Relaxed point defects in Ag2MgGaF7 (Imma)

Each is one defect in a periodic cell, named by the atoms that it adds and removes. Nearby atoms may have rearranged, and its site needn't be the most stable one. Unless it was free, the lattice is the bulk crystal's, which may come from another functional.

One interstitial Ga atom (Ag16F56Ga9Mg8, charge +2, atomic moments summing to 0.8 μB), loosely relaxed in r2SCAN:
89
Lattice="7.2547 0 -7.6711 7.2547 0 7.6711 7.2547 -10.1875 0" pbc="T T T"
F 9.618 -3.977 -6.785
Ag 12.972 -7.778 -6.098
F 11.218 -6.05 -6.081
Mg 9.13 -2.547 -5.515
F 14.756 -9.362 -5.427
F 10.956 -2.537 -4.853
F 5.939 -1.204 -4.44
F 8.662 -3.874 -4.12
F 8.644 -1.261 -4.092
Ag 10.847 -5.28 -3.883
Ga 7.242 -5.061 -3.774
Ga 7.249 -0.043 -3.753
Ag 10.829 -10.031 -3.721
F 13.116 -9.051 -3.313
F 13.117 -6.251 -3.317
F 15.866 -6.224 -3.11
F 15.802 -9.108 -3.008
F 8.527 -6.213 -3.042
F 10.806 -7.614 -2.657
F 14.371 -4.118 -2.278
Mg 12.656 -7.629 -2.005
F 7.091 -4.052 -1.958
Ag 12.548 -2.547 -1.991
Ag 9.276 -2.566 -1.922
F 7.084 -1.047 -1.933
Mg 9.035 -7.65 -1.789
Mg 16.292 -7.631 -1.797
F 10.922 -4.317 -1.719
F 10.876 -0.786 -1.702
F 3.155 -0.927 -1.585
F 7.175 -7.658 -1.162
F 14.434 -7.624 -1.169
Ga 6.069 -2.547 -1.039
F 12.18 -9.155 -0.822
F 19.477 -8.932 -0.565
F 12.223 -6.364 -0.547
F 9.5 -6.289 -0.462
F 9.439 -8.951 -0.358
F 16.769 -8.95 -0.43
F 16.677 -6.297 -0.395
Ag 14.506 -5.127 -0.061
Ga 10.829 -10.162 0.008
Ga 18.146 -10.156 0.025
Ag 7.252 -10.13 -0.042
Ga 10.901 -5.122 0.019
Ga 18.081 -5.113 -0.009
Ag 14.488 -9.76 0.065
Ag 7.227 -5.502 0.055
F 5.008 -3.816 0.338
F 5.005 -1.281 0.343
F 9.561 -3.875 0.495
F 12.333 -3.936 0.482
F 9.529 -1.17 0.54
F 12.319 -1.162 0.478
F 7.135 -2.553 0.564
F 2.355 -1.094 0.906
F 14.648 -2.54 1.216
F 11.241 -9.239 1.613
Ag 12.97 -7.522 1.595
F 18.275 -9.304 1.728
F 10.987 -5.969 1.722
Mg 12.793 -2.543 1.794
Mg 5.376 -2.547 1.908
Mg 9.138 -2.546 1.866
F 7.465 -6.243 2.242
F 14.724 -5.932 2.219
F 14.767 -9.063 2.259
Ag 9.384 -7.755 2.372
Ag 16.637 -7.529 2.355
F 10.965 -2.55 2.562
F 5.996 -4.029 2.933
F 6.016 -1.076 2.938
F 8.635 -3.966 3.116
F 13.201 -3.881 3.226
F 8.643 -1.169 3.174
Ga 14.548 -10.174 3.803
Ag 10.855 -10.035 3.797
Ga 7.278 -5.118 3.786
Ag 10.827 -5.241 3.944
F 13.129 -9.029 4.343
F 13.104 -6.23 4.347
F 15.876 -9.092 4.608
Ag 11.635 -2.538 4.764
F 10.805 -7.674 5.002
F 7.084 -0.973 5.42
Mg 12.655 -7.655 5.657
F 10.419 -4.15 6.07
Ag 8.558 -2.541 6.584
F 12.173 -6.128 6.837

F in place of one Ag atom (Ag15F57Ga8Mg8, charge -2), loosely relaxed in r2SCAN:
88
Lattice="7.2547 0 -7.6711 7.2547 0 7.6711 7.2547 -10.1875 0" pbc="T T T"
F 9.515 -3.98 -7.063
F 10.949 -6.085 -6.035
Ag 12.933 -7.649 -5.872
Mg 9.062 -2.552 -5.768
F 14.025 -9.832 -5.4
F 10.87 -2.594 -5.06
F 8.602 -3.951 -4.426
F 8.641 -1.266 -4.324
F 13.107 -3.589 -3.975
F 5.847 -1.503 -3.972
Ag 10.957 -5.085 -3.872
Ag 3.7 -0.012 -3.876
Ag 18.058 -10.148 -3.828
Ga 14.47 -4.925 -3.692
Ga 7.212 -0.166 -3.699
F 8.712 -6.295 -3.433
F 15.791 -9.086 -3.235
F 15.793 -6.194 -3.229
F 13.146 -9.17 -3.031
F 13.148 -6.1 -3.013
F 10.984 -7.636 -2.739
F 7.273 -4.36 -2.153
Mg 9.165 -7.64 -2.046
Mg 16.287 -7.643 -1.983
F 14.699 -4.039 -2.002
Ag 9.139 -2.726 -1.972
F 7.441 -1.051 -2.008
Mg 12.724 -7.641 -1.862
F 11.044 -4.117 -1.68
F 3.786 -0.983 -1.684
F 10.875 -0.958 -1.665
F 7.289 -7.641 -1.57
Ag 5.605 -2.67 -1.601
Ag 12.86 -2.427 -1.601
F 14.534 -7.643 -1.148
F 9.652 -9.094 -0.828
F 9.648 -6.189 -0.822
F 19.506 -9.036 -0.697
F 16.797 -9 -0.604
F 16.796 -6.288 -0.599
F 12.298 -9.01 -0.494
F 12.292 -6.287 -0.48
Ag 14.512 -10.158 0.033
Ga 18.16 -10.177 -0.015
Ag 7.421 -9.709 0.045
Ga 3.649 -5.111 -0.008
Ga 10.917 -5.066 -0.005
Ag 14.51 -5.133 0.028
Ga 3.662 -0.031 -0.009
Ag 7.416 -5.578 0.052
F 9.519 -3.878 0.498
F 2.264 -1.218 0.497
F 4.998 -3.941 0.612
F 12.271 -3.863 0.573
F 5.013 -1.24 0.566
F 12.251 -1.163 0.605
F 9.515 -1.121 0.597
F 7.81 -7.643 1.073
F 14.5 -2.566 1.259
F 7.244 -2.535 1.253
F 18.203 -9.206 1.63
F 10.869 -9.367 1.654
F 10.864 -5.913 1.661
Ag 16.355 -7.642 1.822
Mg 9.061 -2.543 1.898
Ag 12.496 -7.64 1.978
Mg 5.459 -2.572 1.999
Mg 12.715 -2.523 2.001
F 14.495 -9.166 2.117
F 14.495 -6.105 2.12
F 6.77 -5.465 2.283
F 10.869 -2.501 2.609
F 13.124 -4.038 3.198
F 5.872 -1.053 3.187
F 8.603 -1.139 3.232
F 8.64 -3.827 3.345
Ga 14.51 -10.115 3.784
Ga 14.508 -5.165 3.791
Ag 10.804 -5.129 3.848
F 15.968 -8.987 4.237
F 13.086 -8.977 4.29
F 13.085 -6.308 4.289
F 10.835 -7.642 4.97
F 7.278 -0.74 5.508
Mg 12.661 -7.642 5.655
Ag 9.14 -2.372 5.697
F 10.873 -4.141 6.013
F 12.249 -6.252 6.978

F in place of one Ag atom (Ag15F57Ga8Mg8, charge -1, atomic moments summing to 1 μB), relaxed in r2SCAN:
88
Lattice="7.2547 0 -7.6711 7.2547 0 7.6711 7.2547 -10.1875 0" pbc="T T T"
F 9.538 -3.976 -7.058
F 10.932 -6.093 -6.014
Mg 9.059 -2.546 -5.777
F 14.111 -9.756 -5.456
Ag 12.798 -7.645 -5.511
F 10.863 -2.59 -5.052
F 8.577 -3.895 -4.366
F 8.654 -1.234 -4.348
F 13.111 -3.661 -4.045
F 5.855 -1.433 -4.04
Ag 10.937 -5.022 -3.887
Ag 18.074 -10.121 -3.831
Ga 14.488 -4.958 -3.731
Ga 7.234 -0.138 -3.726
F 8.716 -6.272 -3.441
F 15.811 -9.065 -3.253
F 15.812 -6.214 -3.248
F 13.167 -9.115 -3.112
F 13.168 -6.165 -3.108
F 11.007 -7.641 -2.764
Mg 9.202 -7.642 -2.114
F 7.293 -4.395 -2.06
Ag 9.168 -2.662 -2.068
Mg 16.297 -7.642 -1.973
F 14.678 -4.066 -2.038
F 7.421 -1.027 -2.034
Mg 12.738 -7.641 -1.867
F 11 -4.118 -1.672
F 3.745 -0.979 -1.676
F 10.929 -0.937 -1.662
F 7.321 -7.645 -1.585
Ag 5.596 -2.643 -1.633
Ag 12.855 -2.455 -1.632
F 14.543 -7.64 -1.137
F 9.617 -9.059 -0.802
F 9.618 -6.226 -0.8
F 16.819 -9.007 -0.609
F 19.562 -9.024 -0.638
F 16.822 -6.286 -0.6
F 12.29 -9.025 -0.53
F 12.29 -6.261 -0.526
Ga 18.184 -10.174 -0.002
Ag 7.44 -9.613 0.019
Ag 7.439 -5.674 0.017
Ga 3.674 -5.117 0.008
Ga 10.905 -5.071 -0.005
Ag 14.523 -5.103 0.033
Ga 3.65 -0.025 -0.008
Ag 7.267 0 0.038
F 9.465 -3.934 0.511
F 2.212 -1.164 0.51
F 5.027 -3.955 0.633
F 12.243 -3.865 0.586
F 4.987 -1.233 0.582
F 9.538 -1.128 0.601
F 12.282 -1.145 0.628
F 7.546 -7.643 0.923
F 14.495 -2.604 1.263
F 7.239 -2.49 1.261
F 10.86 -9.333 1.644
F 18.182 -9.198 1.646
F 10.859 -5.949 1.646
Ag 16.281 -7.641 1.72
Mg 9.059 -2.549 1.891
Ag 12.532 -7.641 1.978
Mg 5.452 -2.556 2
Mg 12.707 -2.539 2.002
F 14.471 -9.231 2.136
F 14.469 -6.052 2.14
F 6.856 -5.532 2.214
F 10.862 -2.502 2.618
F 13.108 -3.995 3.289
F 8.654 -3.862 3.318
F 8.578 -1.198 3.3
F 5.855 -1.098 3.284
Ga 14.503 -10.144 3.827
Ag 10.818 -5.161 3.844
Ga 14.502 -5.137 3.828
Ag 10.938 -0.07 3.78
F 15.973 -9.009 4.225
F 13.097 -8.982 4.32
F 13.095 -6.294 4.328
F 10.849 -7.643 4.987
Ag 9.168 -2.433 5.597
F 7.293 -0.697 5.608
Mg 12.659 -7.642 5.675
F 10.926 -4.166 6.019
F 12.307 -6.266 7.04

F in place of one Mg atom (Ag16F57Ga8Mg7, charge -1), loosely relaxed in r2SCAN:
88
Lattice="7.2547 0 -7.6711 7.2547 0 7.6711 7.2547 -10.1875 0" pbc="T T T"
Ga 10.929 -5.028 -7.565
F 9.69 -3.616 -7.261
Ag 12.696 -7.638 -5.752
F 11.179 -5.762 -5.793
Mg 9.067 -2.547 -5.753
F 14.229 -9.508 -5.695
F 10.881 -2.477 -5.049
F 8.702 -4.107 -4.612
F 13.043 -3.808 -4.308
F 5.785 -1.279 -4.317
F 8.448 -1.474 -4.247
F 15.93 -9.169 -3.856
Ga 7.199 -0.074 -3.928
Ag 10.88 -5.036 -3.655
Ag 3.627 -0.048 -3.658
F 13.169 -8.988 -3.353
F 13.179 -6.29 -3.354
F 8.654 -6.263 -3.236
F 10.875 -7.636 -2.706
F 7.395 -4.05 -2.27
F 14.417 -4.306 -2.131
F 7.149 -0.801 -2.131
Mg 12.706 -7.637 -2.001
Mg 9.069 -7.64 -1.916
F 16.379 -7.592 -1.917
Ag 5.435 -2.556 -1.915
Ag 12.696 -2.549 -1.921
Ag 9.068 -2.31 -1.924
F 10.972 -0.798 -1.707
F 10.739 -4.056 -1.556
F 3.487 -1.052 -1.564
F 7.261 -7.638 -1.131
F 14.405 -7.642 -1.002
F 12.159 -9.056 -0.734
F 12.16 -6.23 -0.722
F 9.481 -9.023 -0.604
F 9.483 -6.274 -0.582
F 19.476 -8.995 -0.49
F 4.947 -6.306 -0.483
Ag 7.253 -5.047 -0.178
Ag 14.498 -9.881 -0.073
Ag 14.488 -5.386 -0.057
Ga 10.839 -10.171 0.032
F 16.711 -9.167 0.041
Ga 10.838 -5.116 0.046
F 16.696 -6.111 0.089
Ga 10.934 -0.074 0.092
F 9.688 -1.478 0.406
F 5.092 -3.816 0.472
F 12.346 -1.286 0.473
F 12.264 -4.012 0.587
F 5.007 -1.087 0.58
F 9.432 -4.113 0.786
F 2.177 -0.988 0.775
F 14.51 -2.612 1.212
F 7.256 -2.488 1.211
F 10.907 -9.144 1.629
F 10.92 -6.137 1.65
F 18.425 -9.516 1.862
Ag 16.545 -7.653 1.91
Ag 12.696 -7.647 1.916
Mg 12.695 -2.613 1.918
Mg 5.442 -2.483 1.914
Mg 9.068 -2.546 1.916
Ag 8.853 -7.649 1.956
F 6.968 -5.76 1.967
F 14.479 -9.142 2.188
F 14.476 -6.139 2.203
F 10.88 -2.614 2.623
F 8.71 -0.978 3.048
F 5.879 -1.083 3.245
F 13.129 -4.006 3.257
F 8.446 -3.608 3.431
Ga 7.206 -5.016 3.736
Ga 14.557 -10.163 3.789
F 8.689 -6.103 3.777
Ga 14.551 -5.115 3.801
Ag 10.9 -9.906 3.884
Ag 10.891 -5.367 3.895
F 15.913 -9.008 4.42
F 13.239 -9.051 4.558
F 13.223 -6.22 4.569
F 11.002 -7.675 4.8
F 7.398 -1.044 5.384
Mg 12.688 -7.644 5.832
Ag 9.061 -2.785 5.764
F 10.966 -4.316 5.972
Ag 7.256 -0.054 7.491

F in place of one Mg atom (Ag16F57Ga8Mg7, charge -3), relaxed in r2SCAN:
88
Lattice="7.2547 0 -7.6711 7.2547 0 7.6711 7.2547 -10.1875 0" pbc="T T T"
Ga 10.902 -5.124 -7.651
F 9.572 -3.885 -7.121
F 10.79 -6.078 -5.988
Ag 12.754 -7.635 -5.836
Mg 9.096 -2.543 -5.765
F 14.58 -9.311 -5.647
F 10.923 -2.427 -5.097
F 8.771 -3.885 -4.366
F 8.597 -1.25 -4.374
F 5.917 -1.186 -4.391
Ga 14.556 -10.123 -3.914
Ag 10.919 -10.13 -3.823
Ag 10.897 -5.162 -3.823
Ga 7.356 -4.989 -3.776
F 15.988 -9.06 -3.47
F 13.111 -8.947 -3.541
F 13.071 -6.31 -3.54
F 8.656 -6.192 -3.124
F 10.82 -7.642 -2.784
F 14.496 -4.392 -2.168
F 7.362 -3.925 -2.176
F 7.201 -0.717 -2.159
Mg 12.621 -7.64 -2.092
Ag 5.451 -2.381 -2.079
Ag 12.721 -2.723 -2.042
Mg 9.093 -7.64 -1.875
F 10.681 -3.972 -1.775
Ag 9.024 -2.203 -1.783
F 3.386 -1.106 -1.763
F 11.095 -0.959 -1.617
F 14.403 -7.597 -1.539
F 12.125 -9.272 -1.062
F 7.319 -7.649 -1.085
F 12.097 -6.044 -1.025
F 16.87 -9.076 -0.655
F 16.849 -6.182 -0.687
F 9.504 -6.206 -0.605
F 9.564 -8.994 -0.531
F 19.576 -8.988 -0.51
F 5.046 -6.323 -0.472
Ag 14.493 -9.507 -0.119
Ag 14.461 -5.746 -0.084
Ag 7.263 -5.023 -0.112
Ga 10.849 -4.972 -0.124
Ga 3.616 -0.114 -0.117
Ga 18.174 -10.155 0.034
F 4.998 -1.331 0.347
F 12.258 -3.804 0.38
F 9.462 -3.819 0.464
F 2.194 -1.219 0.493
F 9.566 -1.164 0.601
F 5.026 -4.036 0.724
F 12.295 -1.08 0.695
F 13.229 -7.689 0.816
F 7.282 -2.551 1.242
F 14.534 -2.56 1.24
Ag 16.138 -7.62 1.27
F 10.956 -9.532 1.586
F 10.873 -5.774 1.568
F 18.119 -9.191 1.691
Mg 12.73 -2.577 1.889
Mg 5.474 -2.513 1.889
Mg 9.097 -2.549 1.917
F 7.257 -5.956 2.004
F 14.8 -9.398 2.281
Ag 9.385 -7.684 2.315
F 14.632 -5.887 2.278
F 10.925 -2.65 2.575
Ag 12.327 -7.626 2.711
F 5.926 -1.136 3.242
F 5.934 -3.87 3.305
F 8.624 -3.903 3.263
F 13.172 -3.896 3.3
F 8.761 -1.282 3.377
Ga 7.288 -5.171 3.749
Ag 10.896 -10.09 3.918
Ag 10.859 -5.23 3.925
Ga 7.38 -0.1 3.895
F 8.695 -6.29 4.138
F 15.959 -9.169 4.635
F 13.347 -9.112 4.623
F 11.238 -7.64 4.674
F 13.302 -6.102 4.687
F 7.281 -1.158 5.503
Mg 12.795 -7.636 5.835
Ag 9.029 -2.872 5.822
F 11.126 -4.141 6.041
Ag 7.291 -0.016 7.554

F in place of one Mg atom (Ag16F57Ga8Mg7, charge -2, atomic moments summing to 1 μB), loosely relaxed in r2SCAN:
88
Lattice="7.2547 0 -7.6711 7.2547 0 7.6711 7.2547 -10.1875 0" pbc="T T T"
F 9.59 -3.85 -7.112
F 10.876 -6.046 -6.015
Ag 12.794 -7.658 -5.905
Mg 9.102 -2.532 -5.733
F 14.596 -9.344 -5.593
F 10.94 -2.428 -5.071
F 8.764 -3.906 -4.38
F 5.921 -1.211 -4.355
F 8.587 -1.295 -4.283
Ga 14.546 -10.156 -3.857
Ag 10.882 -5.134 -3.847
Ga 7.336 -4.995 -3.813
Ag 10.845 -0.009 -3.801
F 13.092 -8.969 -3.523
F 13.068 -6.272 -3.478
F 15.972 -9.092 -3.396
F 8.615 -6.196 -3.142
F 10.796 -7.597 -2.8
F 14.485 -4.321 -2.169
F 7.294 -3.965 -2.192
Mg 12.585 -7.639 -2.135
Ag 12.686 -2.689 -2.056
F 7.182 -0.701 -2.069
Ag 5.425 -2.373 -2.028
Mg 9.069 -7.64 -1.899
F 10.734 -4.053 -1.736
Ag 8.975 -2.32 -1.69
F 3.384 -1.057 -1.696
F 10.999 -0.998 -1.648
F 14.374 -7.668 -1.488
F 7.277 -7.647 -1.149
F 12.117 -9.182 -1.001
F 12.155 -6.165 -0.877
F 19.548 -9.038 -0.665
F 16.845 -9.073 -0.609
F 9.511 -6.232 -0.592
F 16.82 -6.164 -0.642
F 9.523 -8.983 -0.538
Ag 14.531 -9.42 -0.152
Ag 14.519 -5.722 -0.141
Ag 7.282 -5.049 -0.095
Ga 10.877 -5.03 -0.088
Ga 3.611 -0.038 -0.072
Ga 18.179 -10.18 -0.002
Ga 3.658 -5.088 -0.008
F 12.285 -3.874 0.431
F 5.012 -1.22 0.413
F 9.509 -3.882 0.534
F 5.053 -3.988 0.647
F 9.58 -1.186 0.599
F 2.232 -1.133 0.62
F 12.31 -1.107 0.637
F 13.447 -7.894 0.951
F 7.301 -2.548 1.215
F 14.553 -2.525 1.236
Ag 16.254 -7.589 1.398
F 10.982 -9.344 1.601
F 10.934 -5.9 1.599
F 18.204 -9.208 1.655
Mg 12.742 -2.57 1.879
Mg 5.487 -2.5 1.867
Mg 9.104 -2.549 1.93
F 7.253 -5.997 2.035
F 15.021 -9.596 2.135
F 14.629 -5.902 2.224
Ag 9.243 -7.674 2.396
Ag 12.319 -7.549 2.638
F 10.936 -2.611 2.585
F 8.64 -3.945 3.226
F 5.927 -1.091 3.186
F 5.938 -3.857 3.273
F 13.161 -3.917 3.25
F 8.747 -1.38 3.486
Ga 7.271 -5.141 3.756
Ga 7.4 -0.095 3.836
Ag 10.91 -0.022 3.818
Ag 10.782 -5.134 3.923
F 8.642 -6.275 4.233
F 13.395 -8.96 4.357
F 11.2 -7.652 4.533
F 15.976 -9.161 4.568
F 13.244 -6.133 4.554
F 7.158 -1.026 5.498
Mg 12.761 -7.636 5.745
Ag 8.952 -2.743 5.913
F 11.053 -4.095 6.019
F 12.267 -6.305 7.099
Ag 7.296 0.001 7.593

Ag in place of one F atom (Ag17F55Ga8Mg8, charge +2), relaxed in r2SCAN:
88
Lattice="7.2547 0 -7.6711 7.2547 0 7.6711 7.2547 -10.1875 0" pbc="T T T"
Ag 7.25 -0.035 -7.616
Ag 12.77 -7.644 -6.124
F 10.875 -6.054 -6.043
Mg 9.07 -2.494 -5.786
F 14.518 -9.183 -5.488
F 10.883 -2.544 -5.068
F 5.874 -1.082 -4.492
F 8.634 -1.091 -4.482
F 8.624 -3.836 -4.37
Ag 10.88 -4.928 -3.938
Ag 10.882 -0.152 -3.938
Ga 14.512 -10.153 -3.84
Ga 14.503 -5.122 -3.84
Ga 7.259 -5.013 -3.826
F 8.582 -6.234 -3.255
F 13.175 -8.992 -3.18
F 15.858 -9.007 -3.173
F 13.148 -6.265 -3.182
F 15.83 -6.28 -3.156
F 10.707 -7.647 -2.879
F 14.495 -4.096 -2.227
F 7.244 -0.992 -2.231
Mg 12.387 -7.637 -2.083
Mg 16.63 -7.642 -2.077
F 7.249 -4.152 -2.12
Ag 5.385 -2.612 -2.002
Ag 9.101 -2.611 -1.975
Ag 12.637 -2.479 -2.019
Mg 8.998 -7.641 -1.928
F 11.013 -4.207 -1.691
F 3.752 -0.885 -1.7
F 10.736 -0.887 -1.698
F 7.251 -7.642 -1.091
F 19.4 -8.995 -0.655
F 9.604 -8.993 -0.645
F 12.368 -8.955 -0.611
F 16.643 -8.956 -0.599
F 9.614 -6.293 -0.645
F 12.375 -6.33 -0.602
F 16.645 -6.334 -0.594
Ga 10.948 -10.165 -0.032
Ga 18.064 -10.172 -0.029
Ga 10.955 -5.119 -0.027
Ga 18.064 -5.115 -0.027
Ag 14.509 -4.773 -0.009
Ag 7.255 -0.313 -0.013
Ag 7.253 -5.063 0.059
Ag 14.521 -7.635 0.477
F 4.939 -3.927 0.496
F 9.569 -3.932 0.506
F 2.312 -1.168 0.5
F 12.195 -1.171 0.494
F 12.302 -3.971 0.616
F 16.715 -3.971 0.619
F 5.046 -1.128 0.598
F 9.461 -1.13 0.613
F 7.256 -2.599 1.16
F 14.509 -2.495 1.163
Ag 9 -7.639 1.547
F 10.898 -9.229 1.623
F 18.127 -9.231 1.623
F 10.896 -6.055 1.629
Mg 5.437 -2.595 1.874
Mg 9.071 -2.601 1.886
Mg 12.692 -2.495 1.883
F 14.512 -9.351 2.139
F 14.515 -5.919 2.145
F 7.256 -6.094 2.187
Ag 12.44 -7.64 2.486
Ag 16.59 -7.639 2.498
F 10.882 -2.547 2.608
F 5.876 -3.995 3.181
F 8.635 -4.004 3.195
F 13.147 -3.836 3.297
F 8.62 -1.253 3.294
F 5.885 -1.247 3.281
Ag 10.888 -4.938 3.736
Ag 10.88 -0.15 3.734
Ga 7.252 -0.079 3.836
F 13.181 -9.042 4.405
F 15.827 -9.042 4.411
F 13.187 -6.237 4.409
F 11.051 -7.63 4.788
F 7.245 -0.941 5.542
Mg 12.76 -7.64 5.739
Ag 9.103 -2.483 5.688
F 10.734 -4.212 5.976
F 12.149 -6.289 7.022

Ag in place of one F atom (Ag17F55Ga8Mg8, charge -2), loosely relaxed in r2SCAN:
88
Lattice="7.2547 0 -7.6711 7.2547 0 7.6711 7.2547 -10.1875 0" pbc="T T T"
Ag 13 -7.466 -6.54
Ag 14.407 -9.949 -6.314
F 10.967 -5.983 -6.159
Mg 9.078 -2.591 -5.756
F 10.889 -2.722 -5.101
F 8.605 -4.181 -4.716
Ag 14.586 -7.982 -4.508
F 13.092 -3.762 -4.133
F 5.739 -1.553 -4.083
F 8.762 -1.558 -4.103
Ag 10.936 -5.176 -3.92
Ag 3.705 -0.107 -3.813
Ag 10.802 -0.068 -3.835
Ga 7.254 -0.274 -3.75
Ga 14.532 -4.911 -3.642
F 8.7 -6.411 -3.547
F 15.831 -6.261 -3.15
F 13.235 -6.244 -3.148
F 13.073 -9.291 -2.856
F 15.975 -9.298 -2.843
F 10.978 -7.639 -2.744
F 7.323 -4.385 -2.337
Mg 9.142 -7.691 -2.144
F 14.544 -4.055 -1.971
F 7.269 -1.178 -2.024
Ag 5.489 -2.729 -1.857
Ag 9.106 -2.695 -1.902
Ag 12.732 -2.358 -1.901
Mg 12.695 -7.673 -1.828
Mg 16.346 -7.676 -1.817
F 11.038 -4.127 -1.778
F 7.291 -7.631 -1.582
F 10.839 -0.919 -1.561
F 3.737 -0.946 -1.537
F 14.519 -7.666 -1.147
F 9.614 -6.192 -0.925
F 9.6 -9.022 -0.776
F 19.475 -9.034 -0.701
F 12.298 -6.226 -0.571
F 16.702 -6.197 -0.587
F 12.218 -8.909 -0.357
F 16.826 -8.894 -0.351
Ag 14.499 -10.153 -0.065
Ag 7.209 -5.274 -0.074
Ga 10.896 -5.047 -0.108
Ga 10.854 -10.159 0.085
Ga 18.168 -10.166 0.084
Ag 14.505 -5.054 0.104
F 9.503 -3.866 0.426
F 16.757 -3.807 0.423
F 4.99 -3.871 0.459
F 12.245 -3.86 0.495
F 2.196 -1.089 0.682
F 4.963 -1.097 0.748
F 9.529 -1.11 0.687
F 12.304 -1.115 0.693
Ag 8.533 -7.568 0.885
F 7.242 -2.602 1.261
F 14.492 -2.454 1.305
F 10.709 -6.005 1.503
F 10.668 -9.179 1.705
F 18.304 -9.209 1.727
Ag 16.422 -7.7 1.897
Mg 5.447 -2.59 1.946
Mg 9.048 -2.597 1.913
Ag 12.499 -7.69 1.97
F 14.447 -6.291 2.036
Mg 12.668 -2.612 1.954
F 14.477 -9.301 2.105
F 7.32 -5.456 2.284
F 10.851 -2.664 2.565
F 13.123 -4.157 3.055
F 8.61 -1.19 3.228
F 5.853 -1.187 3.28
F 8.716 -3.754 3.545
Ag 10.835 -5.262 3.744
Ga 14.508 -5.269 3.672
Ga 7.246 -0.008 3.787
F 15.972 -9.07 4.226
F 13.086 -6.39 4.219
F 13.067 -9.054 4.271
F 10.828 -7.666 4.976
F 7.275 -0.799 5.505
Mg 12.67 -7.701 5.608
Ag 9.119 -2.338 5.64
F 10.79 -4.131 5.863
F 12.129 -6.203 6.794
Ga 10.844 -5.018 7.551

Ag in place of one F atom (Ag17F55Ga8Mg8, charge +1, atomic moments summing to 0.6 μB), relaxed in r2SCAN:
88
Lattice="7.2547 0 -7.6711 7.2547 0 7.6711 7.2547 -10.1875 0" pbc="T T T"
Ag 7.249 -0.027 -7.604
Ag 12.755 -7.642 -6.113
F 10.905 -6.046 -6.042
Mg 9.069 -2.519 -5.772
F 14.516 -9.17 -5.491
F 10.883 -2.545 -5.066
F 5.873 -1.07 -4.503
F 8.634 -1.081 -4.497
F 8.632 -3.796 -4.306
Ag 10.868 -4.974 -3.925
Ga 14.513 -10.148 -3.849
Ga 14.504 -5.128 -3.85
Ga 7.257 -4.989 -3.793
F 13.174 -8.991 -3.195
F 15.864 -9.005 -3.195
F 13.146 -6.267 -3.2
F 15.837 -6.281 -3.18
F 8.588 -6.219 -3.241
F 10.712 -7.649 -2.884
F 14.499 -4.102 -2.237
F 7.247 -0.986 -2.238
Mg 12.401 -7.636 -2.081
Mg 16.616 -7.64 -2.079
F 7.247 -4.142 -2.084
Ag 5.399 -2.568 -1.98
Ag 12.648 -2.524 -1.994
Mg 9.002 -7.642 -1.938
Ag 9.086 -2.571 -1.939
F 10.939 -4.176 -1.695
F 3.681 -0.916 -1.703
F 10.807 -0.919 -1.7
F 7.25 -7.64 -1.124
F 12.242 -8.982 -0.674
F 16.765 -8.981 -0.667
F 12.249 -6.297 -0.668
F 16.768 -6.304 -0.662
F 9.538 -9.011 -0.63
F 19.469 -9.011 -0.644
F 9.548 -6.275 -0.632
Ga 10.903 -10.182 -0.031
Ga 18.109 -10.179 -0.032
Ga 10.906 -5.1 -0.026
Ga 18.111 -5.105 -0.028
Ag 14.506 -4.867 -0.021
Ag 7.253 -0.216 -0.023
Ag 7.254 -5.076 0.069
Ag 14.518 -7.634 0.347
F 4.975 -3.912 0.503
F 9.533 -3.912 0.514
F 2.278 -1.186 0.508
F 12.226 -1.184 0.504
F 12.269 -3.964 0.613
F 16.748 -3.969 0.614
F 5.016 -1.133 0.595
F 9.493 -1.13 0.61
F 7.257 -2.551 1.182
F 14.509 -2.544 1.186
F 10.869 -9.241 1.625
F 18.156 -9.236 1.624
Ag 9.018 -7.64 1.571
F 10.868 -6.045 1.63
Mg 5.439 -2.574 1.887
Mg 9.069 -2.576 1.9
Mg 12.693 -2.515 1.896
F 14.518 -9.447 2.179
F 7.255 -6.107 2.183
F 14.518 -5.826 2.184
Ag 12.565 -7.641 2.363
Ag 16.465 -7.64 2.382
F 10.882 -2.545 2.612
F 5.875 -4.007 3.168
F 8.636 -4.015 3.179
F 5.876 -1.289 3.344
F 13.137 -3.795 3.358
F 8.631 -1.295 3.359
Ag 10.897 -4.983 3.748
Ag 3.637 -0.109 3.747
Ag 10.868 -0.103 3.747
Ga 7.253 -0.103 3.868
F 13.174 -9.061 4.416
F 15.836 -9.064 4.43
F 13.177 -6.22 4.418
F 11.045 -7.633 4.78
F 7.243 -0.955 5.577
Mg 12.757 -7.641 5.723
Ag 9.092 -2.522 5.719
F 10.809 -4.178 5.974
F 12.215 -6.274 7.03
